Relaxed structures from a DFT study of AlH3(N(CH3)3) adsorbed on Al-terminated Al3Ti(110)

They can include metastable forms and reference structures, such as a clean host or a free molecule. Learned potentials proposed many of the starting structures, and made any amorphous part.

A slab (Al67C3H12NTi18), relaxed in rev-vdW-DF2 with the first 48 atoms held:
101
Lattice="10.842 0 0 -2.7105 12.9145 0 0 0 27.5" pbc="T T F"
Al 1.355 2.152 6
Al 4.066 2.152 6
Al 6.776 2.152 6
Al 9.487 2.152 6
Al -1.355 6.457 6
Al 1.355 6.457 6
Al 4.066 6.457 6
Al 6.776 6.457 6
Al -1.355 10.762 6
Al 1.355 10.762 6
Al 4.066 10.762 6
Al 6.776 10.762 6
Al 0 0 7.355
Ti 2.711 0 7.355
Al 5.421 0 7.355
Ti 8.132 0 7.355
Ti 0 4.305 7.355
Al 2.71 4.305 7.355
Ti 5.421 4.305 7.355
Al 8.132 4.305 7.355
Al 0 8.61 7.355
Ti 2.711 8.61 7.355
Al 5.421 8.61 7.355
Ti 8.131 8.61 7.355
Al 1.355 2.152 8.71
Al 4.066 2.152 8.71
Al 6.776 2.152 8.71
Al 9.487 2.152 8.71
Al -1.355 6.457 8.71
Al 1.355 6.457 8.71
Al 4.066 6.457 8.71
Al 6.776 6.457 8.71
Al -1.355 10.762 8.71
Al 1.355 10.762 8.71
Al 4.066 10.762 8.71
Al 6.776 10.762 8.71
Ti 0 0 10.066
Al 2.711 0 10.066
Ti 5.421 0 10.066
Al 8.132 0 10.066
Al 0 4.305 10.066
Ti 2.71 4.305 10.066
Al 5.421 4.305 10.066
Ti 8.132 4.305 10.066
Ti 0 8.61 10.066
Al 2.711 8.61 10.066
Ti 5.421 8.61 10.066
Al 8.131 8.61 10.066
Al 6.775 2.147 11.412
Al 1.353 2.157 11.414
Al 4.062 2.15 11.414
Al 9.485 2.156 11.414
Al -1.355 6.454 11.389
Al 1.361 6.464 11.435
Al 4.073 6.456 11.375
Al 6.78 6.452 11.402
Al -1.356 10.764 11.385
Al 1.354 10.755 11.401
Al 4.069 10.761 11.419
Al 6.784 10.772 11.391
Ti 2.743 8.613 12.696
Ti -0.006 4.327 12.81
Ti 5.42 4.299 12.785
Ti 8.133 8.609 12.765
Ti -0.005 12.894 12.79
Ti 5.43 12.911 12.782
Al 0.004 8.598 12.876
Al 5.446 8.651 12.909
Al 0.002 0.02 12.957
Al 2.703 4.337 13.039
Al 8.126 4.288 12.966
Al 2.714 12.84 13.044
Al 4.088 6.495 13.974
Al 6.771 6.46 14.044
Al 9.457 6.457 14.033
Al -1.387 10.759 14.023
Al 6.794 10.771 14.034
Al 1.363 2.149 14.07
Al 4.064 2.138 14.063
Al 6.773 2.136 14.062
Al 9.488 2.151 14.07
Al 1.294 10.701 14.14
Al 1.331 6.56 14.201
Al 4.104 10.736 14.169
Al 2.598 8.737 15.398
H 1.337 7.411 15.753
H 1.411 9.978 15.812
H 3.76 10.308 15.774
H 5.37 7.782 16.528
H 3.601 6.127 16.865
H 5.128 9.462 17.084
N 3.426 8.205 17.271
C 4.901 8.412 17.297
C 3.154 6.786 17.624
H 2.073 6.611 17.653
H 3.002 10.132 18.039
H 5.293 8.134 18.29
H 1.709 8.923 18.289
C 2.795 9.084 18.29
H 3.6 6.56 18.607
H 3.203 8.852 19.288

A slab (Al67C3H12NTi18), relaxed in rev-vdW-DF2 with the first 48 atoms held:
101
Lattice="10.842 0 0 -2.7105 12.9145 0 0 0 27.5" pbc="T T F"
Al 1.355 2.152 6
Al 4.066 2.152 6
Al 6.776 2.152 6
Al 9.487 2.152 6
Al -1.355 6.457 6
Al 1.355 6.457 6
Al 4.066 6.457 6
Al 6.776 6.457 6
Al -1.355 10.762 6
Al 1.355 10.762 6
Al 4.066 10.762 6
Al 6.776 10.762 6
Al 0 0 7.355
Ti 2.711 0 7.355
Al 5.421 0 7.355
Ti 8.132 0 7.355
Ti 0 4.305 7.355
Al 2.71 4.305 7.355
Ti 5.421 4.305 7.355
Al 8.132 4.305 7.355
Al 0 8.61 7.355
Ti 2.711 8.61 7.355
Al 5.421 8.61 7.355
Ti 8.131 8.61 7.355
Al 1.355 2.152 8.71
Al 4.066 2.152 8.71
Al 6.776 2.152 8.71
Al 9.487 2.152 8.71
Al -1.355 6.457 8.71
Al 1.355 6.457 8.71
Al 4.066 6.457 8.71
Al 6.776 6.457 8.71
Al -1.355 10.762 8.71
Al 1.355 10.762 8.71
Al 4.066 10.762 8.71
Al 6.776 10.762 8.71
Ti 0 0 10.066
Al 2.711 0 10.066
Ti 5.421 0 10.066
Al 8.132 0 10.066
Al 0 4.305 10.066
Ti 2.71 4.305 10.066
Al 5.421 4.305 10.066
Ti 8.132 4.305 10.066
Ti 0 8.61 10.066
Al 2.711 8.61 10.066
Ti 5.421 8.61 10.066
Al 8.131 8.61 10.066
Al 6.781 2.15 11.377
Al 9.492 2.148 11.413
Al 1.361 2.158 11.387
Al 4.066 2.16 11.409
Al -1.35 6.462 11.403
Al 1.358 6.457 11.394
Al 4.069 6.453 11.413
Al 6.79 6.451 11.368
Al -1.358 10.766 11.409
Al 1.348 10.759 11.412
Al 4.059 10.764 11.416
Al 6.775 10.768 11.408
Ti 2.701 0.009 12.785
Ti 0.018 4.306 12.793
Ti 2.693 8.609 12.787
Ti 8.135 8.629 12.774
Ti 5.422 12.902 12.777
Al 2.738 4.309 12.938
Ti 5.478 4.31 12.851
Al 8.184 4.279 12.868
Al 8.125 12.897 12.947
Al -0.009 8.626 12.958
Al 5.406 8.663 12.961
Al 2.712 12.873 12.966
Al 6.805 6.566 13.949
Al 1.315 2.135 14.021
Al 6.803 2.088 13.983
Al 1.321 6.475 14.034
Al 9.484 6.454 14.048
Al 4.017 2.046 14.131
Al 9.478 2.143 14.068
Al 4.009 6.563 14.146
Al -1.353 10.773 14.065
Al 1.349 10.757 14.072
Al 4.056 10.758 14.081
Al 6.773 10.775 14.07
H 6.257 4.755 14.502
Al 4.73 4.232 15.392
H 4.062 5.773 15.833
H 3.802 2.859 15.854
H 7.586 4.889 16.515
H 7.061 2.567 16.739
H 6.428 6.144 17.06
N 5.73 4.147 17.229
C 6.831 5.143 17.272
H 5.484 2.048 17.409
C 6.285 2.794 17.485
H 4.333 5.47 18.121
H 3.916 3.736 18.243
C 4.737 4.464 18.288
H 7.303 5.145 18.269
H 6.733 2.758 18.493
H 5.22 4.416 19.278

A slab (Al67C3H12NTi18), relaxed in rev-vdW-DF2 with the first 48 atoms held:
101
Lattice="10.842 0 0 -2.7105 12.9145 0 0 0 27.5" pbc="T T F"
Al 1.355 2.152 6
Al 4.066 2.152 6
Al 6.776 2.152 6
Al 9.487 2.152 6
Al -1.355 6.457 6
Al 1.355 6.457 6
Al 4.066 6.457 6
Al 6.776 6.457 6
Al -1.355 10.762 6
Al 1.355 10.762 6
Al 4.066 10.762 6
Al 6.776 10.762 6
Al 0 0 7.355
Ti 2.711 0 7.355
Al 5.421 0 7.355
Ti 8.132 0 7.355
Ti 0 4.305 7.355
Al 2.71 4.305 7.355
Ti 5.421 4.305 7.355
Al 8.132 4.305 7.355
Al 0 8.61 7.355
Ti 2.711 8.61 7.355
Al 5.421 8.61 7.355
Ti 8.131 8.61 7.355
Al 1.355 2.152 8.71
Al 4.066 2.152 8.71
Al 6.776 2.152 8.71
Al 9.487 2.152 8.71
Al -1.355 6.457 8.71
Al 1.355 6.457 8.71
Al 4.066 6.457 8.71
Al 6.776 6.457 8.71
Al -1.355 10.762 8.71
Al 1.355 10.762 8.71
Al 4.066 10.762 8.71
Al 6.776 10.762 8.71
Ti 0 0 10.066
Al 2.711 0 10.066
Ti 5.421 0 10.066
Al 8.132 0 10.066
Al 0 4.305 10.066
Ti 2.71 4.305 10.066
Al 5.421 4.305 10.066
Ti 8.132 4.305 10.066
Ti 0 8.61 10.066
Al 2.711 8.61 10.066
Ti 5.421 8.61 10.066
Al 8.131 8.61 10.066
Al 1.349 2.148 11.403
Al 4.052 2.159 11.368
Al 6.773 2.157 11.414
Al 9.483 2.153 11.395
Al 6.776 6.45 11.409
Al 1.351 6.462 11.413
Al 4.062 6.46 11.379
Al 9.481 6.451 11.386
Al -1.353 10.758 11.409
Al 1.357 10.756 11.408
Al 4.073 10.76 11.416
Al 6.784 10.765 11.412
Ti 8.149 0 12.787
Ti -0.017 4.304 12.792
Ti 5.365 4.3 12.847
Ti 2.711 8.622 12.778
Ti 8.142 8.6 12.785
Ti -0.003 12.895 12.774
Al 2.659 4.331 12.866
Al 8.105 4.3 12.937
Al 0.008 8.627 12.947
Al 5.421 8.649 12.967
Al -2.702 12.899 12.959
Al 2.726 12.862 12.962
Al 4.037 2.042 13.95
Al 9.521 2.136 14.035
Al 1.358 2.156 14.047
Al -1.312 6.474 14.021
Al 4.04 6.519 13.985
Al 6.833 2.05 14.148
Al 1.366 6.466 14.069
Al 6.83 6.561 14.128
Al 1.36 10.749 14.07
Al -1.357 10.752 14.065
Al 4.076 10.766 14.081
Al 6.783 10.767 14.072
H 4.588 3.84 14.494
Al 6.103 4.385 15.394
H 6.762 2.841 15.834
H 7.059 5.736 15.852
H 3.179 3.977 16.434
H 3.937 6.234 16.762
H 4.18 2.595 16.983
C 3.88 3.629 17.207
N 5.081 4.503 17.219
C 4.665 5.898 17.516
H 5.542 6.556 17.487
H 6.304 3.009 18.096
H 3.381 3.656 18.191
C 6.011 4.048 18.285
H 6.908 4.681 18.276
H 4.196 5.942 18.514
H 5.517 4.124 19.268

A slab (Al67C3H12NTi18), relaxed in rev-vdW-DF2 with the first 48 atoms held:
101
Lattice="10.842 0 0 -2.7105 12.9145 0 0 0 27.5" pbc="T T F"
Al 1.355 2.152 6
Al 4.066 2.152 6
Al 6.776 2.152 6
Al 9.487 2.152 6
Al -1.355 6.457 6
Al 1.355 6.457 6
Al 4.066 6.457 6
Al 6.776 6.457 6
Al -1.355 10.762 6
Al 1.355 10.762 6
Al 4.066 10.762 6
Al 6.776 10.762 6
Al 0 0 7.355
Ti 2.711 0 7.355
Al 5.421 0 7.355
Ti 8.132 0 7.355
Ti 0 4.305 7.355
Al 2.71 4.305 7.355
Ti 5.421 4.305 7.355
Al 8.132 4.305 7.355
Al 0 8.61 7.355
Ti 2.711 8.61 7.355
Al 5.421 8.61 7.355
Ti 8.131 8.61 7.355
Al 1.355 2.152 8.71
Al 4.066 2.152 8.71
Al 6.776 2.152 8.71
Al 9.487 2.152 8.71
Al -1.355 6.457 8.71
Al 1.355 6.457 8.71
Al 4.066 6.457 8.71
Al 6.776 6.457 8.71
Al -1.355 10.762 8.71
Al 1.355 10.762 8.71
Al 4.066 10.762 8.71
Al 6.776 10.762 8.71
Ti 0 0 10.066
Al 2.711 0 10.066
Ti 5.421 0 10.066
Al 8.132 0 10.066
Al 0 4.305 10.066
Ti 2.71 4.305 10.066
Al 5.421 4.305 10.066
Ti 8.132 4.305 10.066
Ti 0 8.61 10.066
Al 2.711 8.61 10.066
Ti 5.421 8.61 10.066
Al 8.131 8.61 10.066
Al 4.07 2.148 11.411
Al 1.362 2.153 11.412
Al 6.779 2.151 11.412
Al 9.49 2.156 11.418
Al 1.372 6.429 11.387
Al 9.486 6.45 11.427
Al 4.074 6.454 11.409
Al 6.777 6.453 11.384
Al -1.359 10.782 11.422
Al 1.35 10.765 11.392
Al 4.059 10.765 11.401
Al 6.77 10.764 11.386
Ti 8.128 0.001 12.78
Ti 0.015 4.306 12.804
Ti 5.43 4.295 12.786
Al 0.069 8.505 12.791
Ti 2.718 8.606 12.789
Ti 8.118 8.619 12.759
Ti 0.007 12.894 12.799
Al 5.398 8.612 12.89
Al 5.425 0.008 12.955
Al 10.829 0.027 12.969
Al 2.727 4.279 12.961
Al 8.139 4.295 13.011
H -1.335 9.066 13.875
Al 1.402 6.435 14.038
Al 6.769 6.459 13.988
Al 1.377 10.749 14.025
Al 4.07 10.758 14.047
Al 6.752 10.781 14.001
Al 1.358 2.146 14.073
Al 4.069 2.139 14.068
Al 6.786 2.145 14.069
Al 9.491 2.154 14.078
Al 4.085 6.454 14.061
Al -1.308 6.397 14.182
Al -1.347 10.923 14.263
Al 8.376 8.601 15.392
H -1.288 7.341 15.786
H -1.454 9.999 15.856
H 5.476 8.378 16.375
H 6.813 6.403 16.889
H 6.042 9.992 16.895
N 7.42 8.41 17.235
C 6.026 8.925 17.156
C 7.379 6.977 17.637
H 8.4 6.582 17.695
H 8.189 10.239 17.982
H 5.523 8.79 18.128
H -1.636 8.808 18.306
C 8.174 9.178 18.259
H 6.883 6.884 18.618
H 7.691 9.058 19.244

A slab (Al67C3H12NTi18), relaxed in rev-vdW-DF2 with the first 48 atoms held:
101
Lattice="10.842 0 0 -2.7105 12.9145 0 0 0 27.5" pbc="T T F"
Al 1.355 2.152 6
Al 4.066 2.152 6
Al 6.776 2.152 6
Al 9.487 2.152 6
Al -1.355 6.457 6
Al 1.355 6.457 6
Al 4.066 6.457 6
Al 6.776 6.457 6
Al -1.355 10.762 6
Al 1.355 10.762 6
Al 4.066 10.762 6
Al 6.776 10.762 6
Al 0 0 7.355
Ti 2.711 0 7.355
Al 5.421 0 7.355
Ti 8.132 0 7.355
Ti 0 4.305 7.355
Al 2.71 4.305 7.355
Ti 5.421 4.305 7.355
Al 8.132 4.305 7.355
Al 0 8.61 7.355
Ti 2.711 8.61 7.355
Al 5.421 8.61 7.355
Ti 8.131 8.61 7.355
Al 1.355 2.152 8.71
Al 4.066 2.152 8.71
Al 6.776 2.152 8.71
Al 9.487 2.152 8.71
Al -1.355 6.457 8.71
Al 1.355 6.457 8.71
Al 4.066 6.457 8.71
Al 6.776 6.457 8.71
Al -1.355 10.762 8.71
Al 1.355 10.762 8.71
Al 4.066 10.762 8.71
Al 6.776 10.762 8.71
Ti 0 0 10.066
Al 2.711 0 10.066
Ti 5.421 0 10.066
Al 8.132 0 10.066
Al 0 4.305 10.066
Ti 2.71 4.305 10.066
Al 5.421 4.305 10.066
Ti 8.132 4.305 10.066
Ti 0 8.61 10.066
Al 2.711 8.61 10.066
Ti 5.421 8.61 10.066
Al 8.131 8.61 10.066
Al 4.073 2.149 11.403
Al 1.369 2.16 11.366
Al 6.781 2.153 11.394
Al 9.49 2.155 11.414
Al -1.354 6.449 11.407
Al 1.361 6.46 11.378
Al 4.07 6.462 11.413
Al 6.781 6.452 11.386
Al -1.358 10.758 11.413
Al 1.354 10.762 11.408
Al 4.061 10.765 11.41
Al 6.769 10.757 11.411
Ti 0.057 4.301 12.85
Ti 5.439 4.303 12.792
Ti 2.711 8.625 12.776
Ti 8.123 8.599 12.788
Ti 0.005 12.898 12.775
Ti 5.405 12.913 12.786
Al 2.764 4.335 12.868
Al 8.16 4.298 12.938
Al 0.003 8.647 12.961
Al 5.413 8.63 12.952
Al 2.704 12.901 12.954
Al 8.115 12.858 12.967
Al 1.383 2.045 13.948
Al 6.744 2.135 14.034
Al 4.063 2.16 14.045
Al 1.386 6.524 13.982
Al 6.735 6.473 14.021
Al 9.43 2.048 14.148
Al 4.058 6.471 14.071
Al 9.439 6.56 14.13
Al -1.364 10.748 14.078
Al 6.771 10.747 14.075
Al 1.354 10.77 14.068
Al 4.066 10.768 14.066
H 0.838 3.85 14.499
Al -0.683 4.384 15.394
H 9.491 2.848 15.838
H 9.228 5.759 15.853
H 2.193 3.786 16.49
H 1.623 6.095 16.735
H 1.069 2.503 17.044
N 0.328 4.484 17.225
C 1.451 3.513 17.254
H 0.039 6.577 17.418
C 0.857 5.848 17.485
H 9.811 3.127 18.123
H 1.933 3.518 18.247
C -0.649 4.141 18.29
H 9.356 4.851 18.255
H 1.31 5.887 18.49
H -0.159 4.196 19.277
